Relaxed structures from a DFT study of MeSO3H adsorbed on Ru(0001), with a full layer of H in fcc hollows

They can include metastable forms and reference structures, such as a clean host or a free molecule. Learned potentials proposed many of the starting structures, and made any amorphous part.

A slab (CH20O3Ru64S), relaxed in r2SCAN+rVV10 with the first 32 atoms held:
89
Lattice="10.788 0 0 -5.394 9.3427 0 0 0 28" pbc="T T F"
Ru 0 1.557 5
Ru 2.697 1.557 5
Ru 5.394 1.557 5
Ru 8.091 1.557 5
Ru -1.349 3.893 5
Ru 1.349 3.893 5
Ru 4.045 3.893 5
Ru 6.743 3.893 5
Ru -2.697 6.229 5
Ru 0 6.229 5
Ru 2.697 6.229 5
Ru 5.394 6.229 5
Ru -4.045 8.564 5
Ru -1.349 8.564 5
Ru 1.349 8.564 5
Ru 4.045 8.564 5
Ru 1.349 0.779 7.126
Ru 4.045 0.779 7.126
Ru 6.743 0.779 7.126
Ru 9.44 0.779 7.126
Ru 0 3.114 7.126
Ru 2.697 3.114 7.126
Ru 5.394 3.114 7.126
Ru 8.091 3.114 7.126
Ru -1.349 5.45 7.126
Ru 1.349 5.45 7.126
Ru 4.045 5.45 7.126
Ru 6.743 5.45 7.126
Ru -2.697 7.786 7.126
Ru 0 7.786 7.126
Ru 2.697 7.786 7.126
Ru 5.394 7.786 7.126
Ru 0.005 1.554 9.231
Ru 2.703 1.556 9.233
Ru 5.399 1.554 9.234
Ru 8.097 1.554 9.234
Ru -1.343 3.891 9.231
Ru 1.354 3.89 9.235
Ru 4.049 3.89 9.238
Ru 6.747 3.891 9.229
Ru -2.692 6.226 9.237
Ru 0.005 6.226 9.23
Ru 2.702 6.227 9.235
Ru 5.399 6.225 9.231
Ru -4.04 8.56 9.226
Ru -1.345 8.561 9.229
Ru 1.353 8.56 9.232
Ru 4.051 8.562 9.231
Ru 1.355 0.775 11.343
Ru 4.056 0.776 11.337
Ru 6.752 0.774 11.337
Ru 9.444 0.774 11.336
Ru 0.003 3.115 11.335
Ru 2.708 3.115 11.337
Ru 5.401 3.111 11.337
Ru 8.098 3.112 11.336
Ru -1.338 5.445 11.338
Ru 1.357 5.444 11.338
Ru 4.052 5.446 11.34
Ru 6.748 5.444 11.337
Ru -2.689 7.779 11.336
Ru 0.007 7.78 11.336
Ru 2.705 7.782 11.337
Ru 5.401 7.779 11.334
H 0.027 0.002 12.374
H 2.693 0.013 12.374
H -1.344 2.333 12.371
H 1.321 2.292 12.355
H 4.093 2.311 12.363
H 6.754 2.33 12.373
H -2.687 4.667 12.372
H 0.017 4.66 12.379
H 2.707 4.706 12.367
H 5.396 4.66 12.377
H -4.034 6.998 12.373
H -1.34 7.002 12.374
H 1.356 7.004 12.372
H 4.058 7.004 12.374
H 0.01 9.336 12.371
H 2.707 9.339 12.376
H 1.353 1.093 14.041
H 4.162 0.794 14.53
O 2.633 3.15 14.517
O 1.392 1.081 15.017
C 3.957 1.148 15.541
S 2.488 2.127 15.518
H 4.763 1.794 15.887
H 3.808 0.318 16.227
O 2.126 2.462 16.853

A slab (CH20O3Ru64S), relaxed in r2SCAN+rVV10 with the first 32 atoms held:
89
Lattice="10.788 0 0 -5.394 9.3427 0 0 0 28" pbc="T T F"
Ru 0 1.557 5
Ru 2.697 1.557 5
Ru 5.394 1.557 5
Ru 8.091 1.557 5
Ru -1.349 3.893 5
Ru 1.349 3.893 5
Ru 4.045 3.893 5
Ru 6.743 3.893 5
Ru -2.697 6.229 5
Ru 0 6.229 5
Ru 2.697 6.229 5
Ru 5.394 6.229 5
Ru -4.045 8.564 5
Ru -1.349 8.564 5
Ru 1.349 8.564 5
Ru 4.045 8.564 5
Ru 1.349 0.779 7.126
Ru 4.045 0.779 7.126
Ru 6.743 0.779 7.126
Ru 9.44 0.779 7.126
Ru 0 3.114 7.126
Ru 2.697 3.114 7.126
Ru 5.394 3.114 7.126
Ru 8.091 3.114 7.126
Ru -1.349 5.45 7.126
Ru 1.349 5.45 7.126
Ru 4.045 5.45 7.126
Ru 6.743 5.45 7.126
Ru -2.697 7.786 7.126
Ru 0 7.786 7.126
Ru 2.697 7.786 7.126
Ru 5.394 7.786 7.126
Ru 0.006 1.554 9.235
Ru 2.701 1.554 9.235
Ru 5.399 1.555 9.229
Ru 8.096 1.555 9.23
Ru -1.344 3.889 9.23
Ru 1.353 3.891 9.229
Ru 4.052 3.89 9.227
Ru 6.748 3.89 9.236
Ru -2.693 6.226 9.229
Ru 0.005 6.226 9.233
Ru 2.702 6.225 9.231
Ru 5.4 6.226 9.231
Ru -4.041 8.563 9.239
Ru -1.343 8.562 9.235
Ru 1.354 8.562 9.233
Ru 4.05 8.561 9.234
Ru 1.355 0.77 11.339
Ru 4.054 0.769 11.337
Ru 6.75 0.775 11.336
Ru 9.449 0.773 11.339
Ru 0.003 3.111 11.335
Ru 2.706 3.111 11.343
Ru 5.405 3.111 11.335
Ru 8.1 3.109 11.337
Ru -1.344 5.447 11.335
Ru 1.357 5.449 11.336
Ru 4.055 5.447 11.335
Ru 6.75 5.449 11.337
Ru -2.69 7.782 11.338
Ru 0.008 7.781 11.337
Ru 2.704 7.78 11.337
Ru 5.402 7.782 11.339
H -1.329 2.327 12.377
H 4.036 2.336 12.37
H 6.753 2.332 12.374
H 1.369 2.382 12.358
H -2.687 4.666 12.373
H 0.006 4.669 12.368
H 2.708 4.651 12.375
H 5.408 4.668 12.372
H -4.036 7.01 12.377
H -1.337 6.998 12.372
H 1.359 6.999 12.375
H 4.055 6.998 12.373
H -2.652 9.314 12.365
H 0.011 9.338 12.375
H 2.706 9.338 12.372
H 5.369 9.317 12.367
H 2.81 2.627 14.041
O 1.374 0.685 14.526
H 0.028 3.146 14.535
O 2.771 2.652 15.016
S 1.6 1.695 15.525
C 0.212 2.786 15.548
H -0.639 2.208 15.905
H 0.429 3.608 16.226
O 1.938 1.337 16.86

A slab (CH20O3Ru64S), relaxed in r2SCAN+rVV10 with the first 32 atoms held:
89
Lattice="10.788 0 0 -5.394 9.3427 0 0 0 28" pbc="T T F"
Ru 0 1.557 5
Ru 2.697 1.557 5
Ru 5.394 1.557 5
Ru 8.091 1.557 5
Ru -1.349 3.893 5
Ru 1.349 3.893 5
Ru 4.045 3.893 5
Ru 6.743 3.893 5
Ru -2.697 6.229 5
Ru 0 6.229 5
Ru 2.697 6.229 5
Ru 5.394 6.229 5
Ru -4.045 8.564 5
Ru -1.349 8.564 5
Ru 1.349 8.564 5
Ru 4.045 8.564 5
Ru 1.349 0.779 7.126
Ru 4.045 0.779 7.126
Ru 6.743 0.779 7.126
Ru 9.44 0.779 7.126
Ru 0 3.114 7.126
Ru 2.697 3.114 7.126
Ru 5.394 3.114 7.126
Ru 8.091 3.114 7.126
Ru -1.349 5.45 7.126
Ru 1.349 5.45 7.126
Ru 4.045 5.45 7.126
Ru 6.743 5.45 7.126
Ru -2.697 7.786 7.126
Ru 0 7.786 7.126
Ru 2.697 7.786 7.126
Ru 5.394 7.786 7.126
Ru 0.004 1.554 9.234
Ru 2.703 1.556 9.238
Ru 5.4 1.555 9.234
Ru 8.096 1.555 9.233
Ru -1.343 3.892 9.229
Ru 1.354 3.889 9.232
Ru 4.05 3.889 9.236
Ru 6.747 3.89 9.231
Ru -2.692 6.226 9.236
Ru 0.003 6.226 9.226
Ru 2.702 6.227 9.23
Ru 5.4 6.225 9.231
Ru -4.039 8.561 9.229
Ru -1.344 8.562 9.231
Ru 1.353 8.561 9.232
Ru 4.05 8.562 9.233
Ru 1.357 0.773 11.338
Ru 4.054 0.776 11.339
Ru 6.75 0.774 11.337
Ru 9.446 0.773 11.338
Ru 0.008 3.108 11.337
Ru 2.707 3.105 11.337
Ru 5.401 3.11 11.339
Ru 8.098 3.112 11.336
Ru -1.342 5.446 11.336
Ru 1.357 5.447 11.342
Ru 4.059 5.448 11.335
Ru 6.749 5.444 11.338
Ru -2.69 7.784 11.338
Ru 0.005 7.784 11.334
Ru 2.707 7.784 11.336
Ru 5.402 7.781 11.336
H 2.705 0.004 12.377
H -1.339 2.332 12.371
H 1.323 2.306 12.363
H 4.087 2.312 12.368
H 6.756 2.33 12.373
H -2.685 4.668 12.374
H 0.032 4.671 12.375
H 2.696 4.715 12.353
H 5.394 4.663 12.378
H -4.035 7.001 12.372
H -1.342 7.001 12.372
H 1.355 6.984 12.372
H 4.061 7.005 12.373
H -5.384 9.335 12.373
H 0.012 9.334 12.374
H 2.708 9.336 12.375
H 1.723 5.35 14.04
H -0.05 3.143 14.524
O 2.755 3.163 14.527
O 1.683 5.326 15.016
C 0.349 3.135 15.539
S 1.968 3.84 15.523
H 0.453 2.112 15.897
H -0.275 3.717 16.214
O 2.437 3.967 16.86

A slab (CH20O3Ru64S), relaxed in rev-vdW-DF2 with the first 32 atoms held:
89
Lattice="10.8452 0 0 -5.4226 9.3922 0 0 0 28.1484" pbc="T T F"
Ru 0 1.565 5.027
Ru 2.711 1.565 5.027
Ru 5.423 1.565 5.027
Ru 8.134 1.565 5.027
Ru -1.356 3.914 5.027
Ru 1.356 3.914 5.027
Ru 4.066 3.914 5.027
Ru 6.779 3.914 5.027
Ru -2.711 6.262 5.027
Ru 0 6.262 5.027
Ru 2.711 6.262 5.027
Ru 5.423 6.262 5.027
Ru -4.066 8.609 5.027
Ru -1.356 8.609 5.027
Ru 1.356 8.609 5.027
Ru 4.066 8.609 5.027
Ru 1.356 0.783 7.164
Ru 4.066 0.783 7.164
Ru 6.779 0.783 7.164
Ru 9.49 0.783 7.164
Ru 0 3.131 7.164
Ru 2.711 3.131 7.164
Ru 5.423 3.131 7.164
Ru 8.134 3.131 7.164
Ru -1.356 5.479 7.164
Ru 1.356 5.479 7.164
Ru 4.066 5.479 7.164
Ru 6.779 5.479 7.164
Ru -2.711 7.827 7.164
Ru 0 7.827 7.164
Ru 2.711 7.827 7.164
Ru 5.423 7.827 7.164
Ru 0.005 1.562 9.279
Ru 2.717 1.563 9.28
Ru 5.428 1.562 9.281
Ru 8.139 1.562 9.282
Ru -1.351 3.911 9.28
Ru 1.361 3.91 9.282
Ru 4.071 3.911 9.285
Ru 6.783 3.912 9.278
Ru -2.706 6.259 9.284
Ru 0.005 6.259 9.28
Ru 2.716 6.26 9.283
Ru 5.427 6.258 9.28
Ru -4.061 8.605 9.276
Ru -1.351 8.606 9.278
Ru 1.36 8.606 9.281
Ru 4.073 8.607 9.28
Ru 1.361 0.78 11.4
Ru 4.076 0.78 11.395
Ru 6.786 0.779 11.396
Ru 9.493 0.779 11.395
Ru 0.004 3.131 11.393
Ru 2.721 3.131 11.394
Ru 5.429 3.128 11.396
Ru 8.14 3.128 11.395
Ru -1.347 5.474 11.397
Ru 1.363 5.473 11.397
Ru 4.072 5.474 11.398
Ru 6.784 5.474 11.396
Ru -2.704 7.82 11.394
Ru 0.007 7.822 11.395
Ru 2.719 7.823 11.396
Ru 5.429 7.82 11.393
H 0.024 0.002 12.44
H 2.709 0.01 12.439
H -1.351 2.345 12.439
H 1.338 2.314 12.427
H 4.103 2.33 12.433
H 6.788 2.343 12.44
H -2.702 4.691 12.44
H 0.014 4.686 12.445
H 2.72 4.716 12.439
H 5.426 4.686 12.444
H -4.056 7.036 12.441
H -1.347 7.039 12.442
H 1.363 7.04 12.44
H 4.077 7.041 12.442
H 0.008 9.387 12.439
H 2.721 9.389 12.443
H 1.392 1.057 14.137
H 4.242 0.767 14.657
O 2.671 3.112 14.699
O 1.433 0.993 15.122
C 4.013 1.074 15.686
S 2.523 2.051 15.676
H 4.81 1.715 16.083
H 3.853 0.206 16.335
O 2.138 2.336 17.028

A slab (CH20O3Ru64S), relaxed in vdW-DF2 with the first 32 atoms held:
89
Lattice="11.1785 0 0 -5.5893 9.6809 0 0 0 29.0136" pbc="T T F"
Ru 0 1.613 5.181
Ru 2.795 1.613 5.181
Ru 5.589 1.613 5.181
Ru 8.384 1.613 5.181
Ru -1.398 4.034 5.181
Ru 1.398 4.034 5.181
Ru 4.191 4.034 5.181
Ru 6.987 4.034 5.181
Ru -2.795 6.455 5.181
Ru 0 6.455 5.181
Ru 2.795 6.455 5.181
Ru 5.589 6.455 5.181
Ru -4.191 8.874 5.181
Ru -1.398 8.874 5.181
Ru 1.398 8.874 5.181
Ru 4.191 8.874 5.181
Ru 1.398 0.807 7.384
Ru 4.191 0.807 7.384
Ru 6.987 0.807 7.384
Ru 9.782 0.807 7.384
Ru 0 3.227 7.384
Ru 2.795 3.227 7.384
Ru 5.589 3.227 7.384
Ru 8.384 3.227 7.384
Ru -1.398 5.647 7.384
Ru 1.398 5.647 7.384
Ru 4.191 5.647 7.384
Ru 6.987 5.647 7.384
Ru -2.795 8.068 7.384
Ru 0 8.068 7.384
Ru 2.795 8.068 7.384
Ru 5.589 8.068 7.384
Ru 0.005 1.61 9.565
Ru 2.8 1.611 9.566
Ru 5.595 1.61 9.566
Ru 8.39 1.61 9.567
Ru -1.392 4.032 9.565
Ru 1.403 4.031 9.567
Ru 4.197 4.031 9.569
Ru 6.992 4.031 9.564
Ru -2.789 6.451 9.569
Ru 0.005 6.451 9.565
Ru 2.8 6.452 9.568
Ru 5.595 6.45 9.564
Ru -4.186 8.87 9.563
Ru -1.392 8.871 9.563
Ru 1.402 8.871 9.566
Ru 4.198 8.871 9.566
Ru 1.403 0.801 11.747
Ru 4.2 0.804 11.747
Ru 6.994 0.803 11.747
Ru 9.785 0.802 11.746
Ru 0.004 3.226 11.747
Ru 2.805 3.228 11.74
Ru 5.596 3.224 11.747
Ru 8.388 3.225 11.746
Ru -1.389 5.643 11.747
Ru 1.405 5.643 11.748
Ru 4.198 5.644 11.748
Ru 6.99 5.642 11.747
Ru -2.788 8.063 11.747
Ru 0.006 8.063 11.747
Ru 2.801 8.064 11.747
Ru 5.595 8.062 11.746
H 2.799 0.005 12.771
H -1.391 2.421 12.767
H 1.378 2.398 12.759
H 4.219 2.403 12.759
H 6.994 2.417 12.769
H -2.789 4.838 12.767
H 0.009 4.83 12.774
H 5.591 4.834 12.772
H 2.801 4.861 12.761
H -4.184 7.256 12.768
H -1.393 7.257 12.77
H 1.402 7.258 12.768
H 4.199 7.259 12.769
H -5.577 9.677 12.768
H 0.004 9.679 12.77
H 2.801 9.679 12.771
H 1.008 1.963 14.68
H 3.637 0.61 15.159
O 2.99 3.388 15.185
O 1.066 1.819 15.648
C 3.558 0.975 16.181
S 2.5 2.447 16.188
H 4.53 1.29 16.557
H 3.108 0.234 16.837
O 2.264 2.853 17.555
